Relaxed structures: ZnIn5Te8

One point defect at a time was put into ZnIn5Te8: In vacancy (site 2 of 4); Zn interstitial; F interstitial. The perfect cell has 28 atoms. Its lattice was held, and the atoms relaxed.

A neutral In vacancy (site 2 of 4) in ZnIn5Te8 (C2), 28-atom cell, relaxed in r2SCAN:
27
Lattice="-8.96 0 -0.015 4.4778 -6.3033 8.9632 4.4778 6.3033 8.9632" pbc="T T T"
Te -2.243 -1.759 4.362
In -4.481 -0.018 4.47
In -0.001 0.028 4.478
Te 2.241 -1.759 4.594
Te 0.153 -4.614 6.703
Te -4.339 1.718 6.713
In 2.153 3.236 6.678
Te -0.172 1.62 6.801
In -2.385 -3.273 6.854
Te 2.161 -1.659 8.762
Te -2.365 4.712 8.78
Zn 4.418 -6.236 8.927
In 0.002 6.246 8.944
In 4.474 -0.057 8.975
Zn 0.058 0.067 8.992
Te -2.119 -1.591 9.124
Te 2.314 4.645 9.157
Te 4.648 -4.684 11.118
In -2.099 3.03 11.05
Te -0.145 -4.585 11.191
In 2.323 -3.067 11.241
Te 0.145 1.453 11.192
Te 4.322 1.689 11.216
Te -2.035 -1.466 13.386
In 4.477 -0.178 13.441
Te 2.028 -1.466 13.481
Te -0.152 1.453 15.675

A neutral In vacancy (site 2 of 4) in ZnIn5Te8 (C2), 28-atom cell, relaxed in PBEsol:
27
Lattice="-8.7193 0 -0.0041 4.347 -6.2319 8.7072 4.347 6.2319 8.7072" pbc="T T T"
Te -2.191 -1.787 4.147
In -4.366 -0.009 4.351
In -0.006 0.024 4.353
Te 2.178 -1.787 4.558
Te 0.241 -4.495 6.516
Te -4.119 1.762 6.531
In 2.113 3.215 6.478
In -2.344 -3.252 6.648
Te -0.237 1.649 6.635
Te 2.087 -1.682 8.426
Te -2.322 4.619 8.464
Zn 4.268 -6.18 8.659
In 4.341 -0.042 8.717
In -0.007 6.19 8.695
Zn 0.066 0.051 8.753
Te -2.063 -1.613 8.944
Te 2.247 4.55 8.987
Te 4.571 -4.583 10.777
In -2.041 2.98 10.76
Te -0.266 -4.47 10.877
In 2.221 -3.017 10.934
Te 4.093 1.737 10.896
Te 0.131 1.308 11.026
Te -1.905 -1.387 12.964
In 4.341 -0.137 13.06
Te 1.868 -1.387 13.151
Te -0.169 1.308 15.089

A neutral Zn interstitial in ZnIn5Te8 (C2), 28-atom cell, relaxed in r2SCAN:
29
Lattice="-8.96 0 -0.015 4.4778 -6.3033 8.9632 4.4778 6.3033 8.9632" pbc="T T T"
Te 0.028 1.409 2.124
Te -2.288 -1.784 4.352
In 0.052 -0.128 4.509
In -4.56 -0.027 4.455
Te 2.284 -1.902 4.592
Te 0.228 -4.45 6.767
In -2.303 -3.271 6.81
Te -4.41 1.493 6.828
Te -0.226 1.492 6.808
In 2.16 3.042 6.751
Te -2.245 4.588 8.579
Te 1.963 -1.858 8.703
Zn -4.421 6.118 8.837
Zn 0.044 -0.138 8.945
Te -2.282 -1.639 9.146
Te 2.252 4.678 9.061
In 4.151 -0.157 9.156
Te 4.324 2.037 10.923
In -2.092 3.1 10.967
Te 0.191 1.428 11.124
Te 0.084 -4.632 11.18
Zn -2.259 -3.386 11.287
In 3.288 -2.038 11.487
Te 6.272 -1.681 13.38
In -0.155 -0.279 13.408
In 3.375 0.379 13.36
Te 1.498 -2.438 13.722
Te -0.182 1.477 15.713
In 4.412 0.027 17.839

A neutral Zn interstitial in ZnIn5Te8 (C2), 28-atom cell, relaxed in PBEsol:
29
Lattice="-8.7193 0 -0.0041 4.347 -6.2319 8.7072 4.347 6.2319 8.7072" pbc="T T T"
Te 0.025 1.386 2.035
Te -2.232 -1.832 4.116
In 0.048 -0.155 4.391
In -4.416 -0.016 4.359
Te 2.249 -1.923 4.559
Te 0.306 -4.394 6.524
In -2.233 -3.232 6.593
Te -0.319 1.507 6.621
In 2.07 3.026 6.579
Te -4.227 1.557 6.688
Te -2.182 4.486 8.224
Te 1.866 -1.924 8.319
Zn -4.312 6.002 8.579
In -0.063 -6.195 8.651
Zn 0.034 -0.142 8.681
Te -2.239 -1.6 8.902
In 3.967 -0.141 8.896
Te 2.187 4.563 8.928
Te 4.196 2.019 10.706
In -1.982 3.097 10.662
Te 0.316 1.441 10.798
Te 0.148 -4.491 10.893
Zn -2.202 -3.328 10.978
In 3.145 -2.051 11.113
Te 5.982 -1.616 12.988
In -0.215 -0.232 13.023
In 3.227 0.331 13.031
Te 1.393 -2.428 13.38
Te -0.265 1.495 15.297

A neutral F interstitial in ZnIn5Te8 (C2), 28-atom cell, relaxed in r2SCAN:
29
Lattice="-8.96 0 -0.015 4.4778 -6.3033 8.9632 4.4778 6.3033 8.9632" pbc="T T T"
In -4.636 -0.152 0.226
F -4.884 -1.342 2.228
In -4.647 -0.113 4.223
Te -2.277 -1.744 4.321
In -0.108 0.066 4.515
Te 2.036 -1.762 4.791
Te -4.377 1.69 6.587
Te -4.704 -4.623 6.796
Te 0.11 -4.619 6.848
In -2.288 -3.141 6.791
Te -0.224 1.672 6.846
In 2.187 3.161 6.763
Te -2.519 4.66 8.665
Te 2.119 -1.567 8.781
In 4.445 0.083 8.945
Zn -0.052 0.005 8.967
Te -2.209 -1.578 9.13
Te 2.292 4.682 9.116
Te 4.559 -4.685 11.101
In 2.223 -3.087 11.139
Te 0.128 1.614 11.095
In -2.108 3.376 11.149
Te -0.288 -4.376 11.169
Te 4.332 1.817 11.195
Te -2.317 -1.692 13.259
In -0.06 0.046 13.433
In 4.431 0.115 13.455
Te 2.204 -1.688 13.614
Zn 8.856 0.019 17.886

A neutral F interstitial in ZnIn5Te8 (C2), 28-atom cell, relaxed in PBEsol:
29
Lattice="-8.7193 0 -0.0041 4.347 -6.2319 8.7072 4.347 6.2319 8.7072" pbc="T T T"
In -4.523 -0.13 0.185
F -4.793 -1.32 2.175
Te -2.217 -1.753 4.1
In -4.534 -0.092 4.157
In -0.083 0.058 4.386
Te 1.995 -1.795 4.771
Te -4.149 1.735 6.42
Te -4.678 -4.531 6.615
Te 0.215 -4.501 6.646
In -2.234 -3.1 6.589
In 2.119 3.129 6.564
Te -0.319 1.695 6.659
Te -2.469 4.559 8.323
Te 2.035 -1.601 8.436
Zn 4.27 -6.204 8.669
Zn -0.055 0.012 8.712
In 4.306 0.064 8.69
Te 2.235 4.609 8.937
Te -2.148 -1.598 8.967
Te 4.552 -4.591 10.777
In 2.16 -3.069 10.839
Te 0.2 1.64 10.776
In -2.11 3.305 10.846
Te -0.386 -4.302 10.865
Te 4.053 1.836 10.875
Te -2.27 -1.719 12.778
In -0.068 0.043 13.055
In 4.289 0.098 13.075
Te 2.127 -1.725 13.355
